Relaxed surfaces of KY5S8 (C2/m)

Miller indices refer to the conventional cell with roughly a = 20.8 Å, b = 4.0 Å, c = 9.8 Å, beta = 104.8°. A slab's termination, or an adsorbate's site, needn't be the most stable one. Unless it was free, the lattice is the bulk crystal's, which may come from another functional.

A (20-1) slab (4 K, 32 S and 20 Y atoms), relaxed in r2SCAN with the first 22 atoms held:
56
Lattice="7.9905 0 0 1.9976 12.0887 0 0 0 31.1838" pbc="T T F"
Y 3.995 1.796 12.188
Y 7.99 1.796 12.188
S 3.995 4.395 12.885
S 7.99 4.395 12.885
S 1.998 1.044 14.13
S 5.993 1.044 14.13
S 3.995 9.301 14.463
S 7.99 9.301 14.463
Y 1.998 11.074 14.591
Y 5.993 11.074 14.591
K 1.998 6.639 15.592
K 5.993 6.639 15.592
Y 1.998 2.203 16.593
Y 5.993 2.203 16.593
S 3.995 3.976 16.721
S 7.99 3.976 16.721
S 3.995 0.145 17.054
S 7.99 0.145 17.054
S 3.995 8.882 18.299
S 7.99 8.882 18.299
Y 3.995 11.481 18.996
Y 7.99 11.481 18.996
K 2 12.003 8.801
S 3.97 9.324 8.919
S 8.017 9.322 8.918
Y 1.999 7.529 9.01
Y 5.992 7.57 8.994
S 4.006 5.632 9.193
S 7.98 5.629 9.189
S 1.979 2.198 10.485
S 6.012 2.193 10.484
Y 1.994 4.794 11.131
Y 5.996 4.793 11.113
S 1.997 7.528 11.648
S 5.994 7.53 11.629
Y 4.006 9.357 11.708
Y 7.98 9.358 11.707
S 1.998 11.168 11.843
S 5.993 11.167 11.864
S 1.998 2.11 19.32
S 5.992 2.109 19.341
Y 3.985 3.92 19.476
Y 8.001 3.919 19.477
S 5.994 5.749 19.535
S 1.996 5.747 19.555
Y 1.994 8.484 20.07
Y 5.996 8.483 20.053
S 1.979 11.084 20.7
S 6.012 11.079 20.699
S 3.984 7.645 21.99
S 8.001 7.648 21.995
Y 1.998 5.707 22.19
Y 5.992 5.748 22.173
S 4.021 3.953 22.265
S 7.964 3.955 22.266
K 5.99 1.274 22.383

A (20-1) slab (2 K, 16 S and 10 Y atoms), relaxed in r2SCAN with the first 9 atoms held:
28
Lattice="3.9952 0 0 1.9976 12.0887 0 0 0 30.1832" pbc="T T F"
Y 3.995 1.796 12.188
S 3.995 4.395 12.885
S 1.998 1.044 14.13
S 3.995 9.301 14.463
Y 1.998 11.074 14.591
K 1.998 6.639 15.592
Y 1.998 2.203 16.593
S 3.995 3.976 16.721
S 3.995 0.145 17.054
S 3.995 9.392 8.844
K 1.998 11.98 8.866
Y 1.998 7.571 8.992
S 3.995 5.67 9.145
S 1.998 2.171 10.395
Y 1.998 4.794 11.133
S 1.998 7.521 11.598
Y 3.995 9.343 11.802
S 1.998 11.156 11.776
S 3.995 8.858 18.201
Y 3.995 11.422 19.057
S 1.998 2.053 19.256
S 1.998 5.667 19.507
Y 3.995 3.848 19.586
Y 1.998 8.399 19.989
S 1.998 10.963 20.656
S 3.995 7.646 21.883
Y 1.998 5.728 22.187
S 3.995 3.996 22.257

A (001) slab (4 K, 32 S and 20 Y atoms), relaxed in r2SCAN with the first 30 atoms held:
56
Lattice="7.9905 0 0 1.9976 10.2517 0 0 0 33.9835" pbc="T T F"
Y 1.998 1.212 12.386
Y 5.993 1.212 12.386
Y 3.995 4.533 12.964
Y 7.99 4.533 12.964
S 3.995 7.161 13.675
S 7.99 7.161 13.675
S 1.998 10.168 13.668
S 5.993 10.168 13.668
S 1.998 3.287 14.232
S 5.993 3.287 14.232
Y 1.998 8.153 15.506
Y 5.993 8.153 15.506
S 3.995 9.16 16.948
S 7.99 9.16 16.948
K 3.995 2.424 16.992
K 7.99 2.424 16.992
S 1.998 5.939 17.035
S 5.993 5.939 17.035
Y 3.995 6.946 18.477
Y 7.99 6.946 18.477
S 1.998 1.56 19.752
S 5.993 1.56 19.752
S 3.995 4.931 20.316
S 7.99 4.931 20.316
S 1.998 7.938 20.309
S 5.993 7.938 20.309
Y 3.995 0.314 21.02
Y 7.99 0.314 21.02
Y 1.998 3.635 21.598
Y 5.993 3.635 21.598
S 1.933 3.691 7.804
S 6.055 3.671 7.811
K 7.993 0.894 8.319
Y 3.995 4.277 9.198
Y 7.987 4.505 9.252
S 3.971 9.372 10.565
S 8.015 9.359 10.562
S 3.996 2.49 11.127
S 7.989 2.528 11.088
S 2.017 5.527 11.054
S 5.973 5.541 11.051
Y 2.002 8.128 11.833
Y 5.989 8.154 11.8
Y 7.995 6.944 22.184
Y 3.991 6.97 22.15
S 3.997 2.319 22.896
S 7.989 2.357 22.857
S 3.976 9.572 22.929
S 8.01 9.557 22.933
S 2.022 5.726 23.419
S 5.968 5.74 23.421
Y 3.998 0.342 24.731
Y 7.991 0.57 24.785
K 3.993 3.953 25.665
S 2.062 1.156 26.179
S 5.93 1.176 26.173

A (201) slab (4 K, 32 S and 20 Y atoms), relaxed in r2SCAN with the first 22 atoms held:
56
Lattice="7.9905 0 0 1.9976 15.669 0 0 0 27.6139" pbc="T T F"
S 1.998 10.245 11.775
S 5.993 10.245 11.775
Y 3.995 0.661 12.279
Y 7.99 0.661 12.279
Y 3.995 11.908 12.35
Y 7.99 11.908 12.35
S 3.995 3.393 12.592
S 7.99 3.393 12.592
S 1.998 13.787 13.248
S 5.993 13.787 13.248
K 3.995 7.376 13.807
K 7.99 7.376 13.807
S 1.998 0.965 14.366
S 5.993 0.965 14.366
S 3.995 11.359 15.022
S 7.99 11.359 15.022
Y 3.995 2.844 15.264
Y 7.99 2.844 15.264
Y 3.995 14.091 15.335
Y 7.99 14.091 15.335
S 1.998 4.507 15.838
S 5.993 4.507 15.838
S 4.016 9.048 8.346
S 7.97 9.046 8.347
K 1.998 14.855 8.71
S 3.996 4.387 9.005
S 7.99 4.373 8.996
Y 1.998 10.66 9.238
Y 5.993 10.739 9.227
S 3.961 12.485 9.644
S 8.025 12.485 9.644
Y 7.985 6.847 9.745
Y 4.001 6.855 9.756
S 1.981 0.942 10.552
S 6.009 0.939 10.552
Y 1.996 3.696 10.708
Y 5.994 3.692 10.708
S 1.993 6.493 11.373
S 5.997 6.483 11.385
S 2.002 8.259 16.24
S 5.988 8.269 16.229
Y 1.999 11.056 16.906
Y 5.991 11.06 16.905
S 2.014 13.81 17.062
S 5.977 13.813 17.062
Y 4.001 7.905 17.869
Y 7.985 7.897 17.857
S 3.961 2.267 17.97
S 8.025 2.267 17.97
Y 5.993 4.013 18.386
Y 1.997 4.092 18.376
S 3.996 10.379 18.618
S 7.989 10.365 18.609
K 3.995 15.566 18.904
S 4.016 5.706 19.267
S 7.97 5.704 19.268

A (101) slab (3 K, 24 S and 15 Y atoms), relaxed in r2SCAN:
42
Lattice="3.9952 0 0 0 24.7082 0 0 0 26.5492" pbc="T T F"
S 0 9.567 7.776
S 0 23.805 8.355
S 1.998 5.815 8.492
S 0 14.244 8.493
Y 1.998 0.558 9.113
Y 1.998 8.462 9.228
Y 0 11.73 9.175
Y 1.998 15.55 9.816
K 1.998 21.457 9.949
Y 0 5.238 10.08
S 0 2.394 10.233
S 0 17.223 10.584
S 1.998 10.984 10.654
S 0 7.745 11.008
S 1.998 24.323 11.571
S 1.998 14.481 12.227
Y 1.998 2.319 12.345
S 1.998 4.961 12.252
S 0 21.078 12.527
Y 0 16.076 13.021
K 0 11.366 13.275
Y 0 23.72 13.275
Y 0 6.656 13.528
S 0 1.655 14.022
Y 1.998 20.413 14.205
S 1.998 8.251 14.322
S 1.998 17.772 14.297
S 1.998 23.117 14.978
S 0 14.987 15.542
S 1.998 11.749 15.895
S 0 5.509 15.965
S 0 20.338 16.317
Y 0 17.495 16.469
K 1.998 1.275 16.601
Y 1.998 7.183 16.733
Y 1.998 14.27 17.321
Y 0 11.002 17.374
Y 1.998 22.175 17.436
S 0 8.489 18.056
S 1.998 16.917 18.057
S 0 23.635 18.194
S 0 13.165 18.773
